Relaxed structures from a DFT study of these cases:
- solid Ru(C5H7O3)3 (C5H7O3 has SMILES COC(=O)C=C(C)[O-]); molecular crystal, 2 formula units per primitive cell, hypothetical packing copied from the Al analogue
- gaseous Ru(C5H7O3)3 (C5H7O3 has SMILES COC(=O)C=C(C)[O-]); 2 formula units per primitive cell, hypothetical packing copied from the Al analogue

They can include metastable forms, forms that only their symmetry keeps from distorting, and reference structures, such as a clean host or a free molecule. Many lattices were held, and may come from another functional.

The crystal (Ru(C5H7O3)3, net moment 2 μB), relaxed in rev-vdW-DF2 with the lattice free:
{"group": "P-1", "cell": {"a": 6.116, "b": 9.999, "c": 14.992, "alpha": 91.65, "beta": 93.42, "gamma": 99.48}, "sites": [["C", "2i", 0.0489, 0.9928, 0.6326], ["C", "2i", 0.0967, 0.301, 0.0416], ["C", "2i", 0.0983, 0.3764, 0.7353], ["C", "2i", 0.2102, 0.9904, 0.1582], ["C", "2i", 0.2385, 0.7847, 0.8905], ["C", "2i", 0.2432, 0.3297, 0.8008], ["C", "2i", 0.2436, 0.3323, 0.493], ["C", "2i", 0.2468, 0.6704, 0.3518], ["C", "2i", 0.3078, 0.8431, 0.607], ["C", "2i", 0.4003, 0.1075, 0.1667], ["C", "2i", 0.4094, 0.6614, 0.0998], ["C", "2i", 0.4119, 0.3003, 0.43], ["C", "2i", 0.4205, 0.8914, 0.8869], ["C", "2i", 0.4487, 0.4004, 0.8328], ["C", "2i", 0.4846, 0.8131, 0.5581], ["H", "2i", 0.0338, 0.9398, 0.4093], ["H", "2i", 0.0466, 0.3883, 0.0074], ["H", "2i", 0.0537, 0.0285, 0.1669], ["H", "2i", 0.0717, 0.0934, 0.3479], ["H", "2i", 0.1004, 0.3606, 0.4543], ["H", "2i", 0.1338, 0.0484, 0.6927], ["H", "2i", 0.1741, 0.3337, 0.1082], ["H", "2i", 0.1803, 0.6662, 0.4185], ["H", "2i", 0.1879, 0.229, 0.8254], ["H", "2i", 0.1879, 0.2457, 0.5344], ["H", "2i", 0.1996, 0.9354, 0.0932], ["H", "2i", 0.2103, 0.2547, 0.0014], ["H", "2i", 0.2298, 0.9186, 0.2114], ["H", "2i", 0.241, 0.6565, 0.1231], ["H", "2i", 0.2844, 0.5706, 0.3319], ["H", "2i", 0.3164, 0.4198, 0.538], ["H", "2i", 0.3937, 0.6022, 0.0356], ["H", "2i", 0.395, 0.7491, 0.3521], ["H", "2i", 0.4229, 0.9777, 0.9333], ["H", "2i", 0.465, 0.12, 0.4958], ["H", "2i", 0.4785, 0.7674, 0.088], ["O", "2i", 0.0887, 0.7134, 0.2872], ["O", "2i", 0.0947, 0.8046, 0.9528], ["O", "2i", 0.1274, 0.488, 0.6962], ["O", "2i", 0.1987, 0.6736, 0.8438], ["O", "2i", 0.2131, 0.9485, 0.5775], ["O", "2i", 0.2239, 0.7798, 0.6732], ["O", "2i", 0.3787, 0.201, 0.2261], ["O", "2i", 0.4546, 0.3882, 0.3687], ["O", "2i", 0.4611, 0.4793, 0.1904], ["Ru", "2i", 0.3785, 0.6447, 0.7381]]}

A free molecule (15 C, 21 H, 9 O and 1 Ru atoms, net moment 1 μB), relaxed in rev-vdW-DF2:
46
pbc="F F F"
H 3.704 0.059 2.449
H -3.92 -2.169 0.262
H -0.375 3.201 -2.581
H 3.758 -4.055 0.968
H 2.642 -3.272 -0.217
H 2.008 -3.848 1.355
H -1.824 -1.067 -3.437
H -2.668 -2.588 -3.919
H -1.072 -2.653 -3.08
H 3.589 1.644 -3.55
H 2.771 0.155 -2.941
H 3.502 1.305 -1.779
H 1.725 2.549 3.765
H 2.336 3.253 2.26
H 3.417 2.233 3.267
H -3.612 -0.492 3.256
H -2.791 -2.032 3.555
H -4.287 -2.004 2.568
H -3.514 2.618 -1.24
H -2.481 3.924 -1.905
H -2.735 3.765 -0.139
O 3.246 -2.157 1.455
O -2.771 -2.19 -1.937
O 1.764 1.986 -2.741
O 1.214 -1.432 0.821
O -1.018 -1.133 -1.003
O 1.136 0.678 -1.022
O 0.683 1.29 1.692
O -1.379 -0.661 1.824
O -1.532 1.422 0.008
C 2.318 -1.17 1.385
C -2.191 -1.624 -0.849
C 0.843 1.643 -1.804
C 2.712 0.045 2.001
C -2.949 -1.682 0.332
C -0.334 2.421 -1.822
C 1.899 1.161 2.146
C -2.507 -1.242 1.585
C -1.416 2.287 -0.952
C 2.88 -3.413 0.847
C -2.026 -2.114 -3.169
C 2.983 1.216 -2.744
C 2.389 2.363 2.907
C -3.361 -1.464 2.805
C -2.6 3.211 -1.08
Ru -0.156 0.038 0.399

A free molecule (15 C, 21 H, 9 O and 1 Ru atoms, net moment 1 μB), relaxed in rev-vdW-DF2:
46
pbc="F F F"
H 2.982 0.028 3.334
H -3.027 -2.612 0.989
H -0.853 2.678 -3.464
H 2.994 -4.088 1.825
H 2.745 -3.168 0.293
H 1.344 -3.53 1.35
H -2.116 -1.627 -3.188
H -2.44 -3.401 -3.266
H -0.808 -2.786 -2.801
H 3.099 1.155 -4.551
H 2.562 -0.086 -3.353
H 3.311 1.437 -2.781
H 2.97 2.317 3.833
H 1.358 3.051 3.56
H 2.676 3.386 2.425
H -3.041 -0.27 3.509
H -1.738 -1.381 3.96
H -3.243 -2.028 3.231
H -3.655 2.429 -1.427
H -2.881 3.504 -2.638
H -2.803 3.884 -0.888
O 2.69 -2.105 2.103
O -2.348 -2.669 -1.38
O 1.383 1.635 -3.586
O 1.304 -1.062 0.67
O -0.943 -0.952 -1.006
O 1.126 0.88 -1.483
O 0.997 1.748 1.265
O -1.035 -0.049 1.807
O -1.381 1.748 -0.291
C 2.042 -0.979 1.714
C -1.804 -1.762 -0.527
C 0.633 1.516 -2.461
C 2.296 0.159 2.498
C -2.281 -1.842 0.799
C -0.624 2.17 -2.529
C 1.804 1.44 2.225
C -1.903 -1.013 1.855
C -1.521 2.274 -1.476
C 2.418 -3.296 1.335
C -1.891 -2.608 -2.746
C 2.673 0.989 -3.556
C 2.239 2.608 3.069
C -2.527 -1.197 3.214
C -2.786 3.074 -1.633
Ru 0.003 0.399 0.168
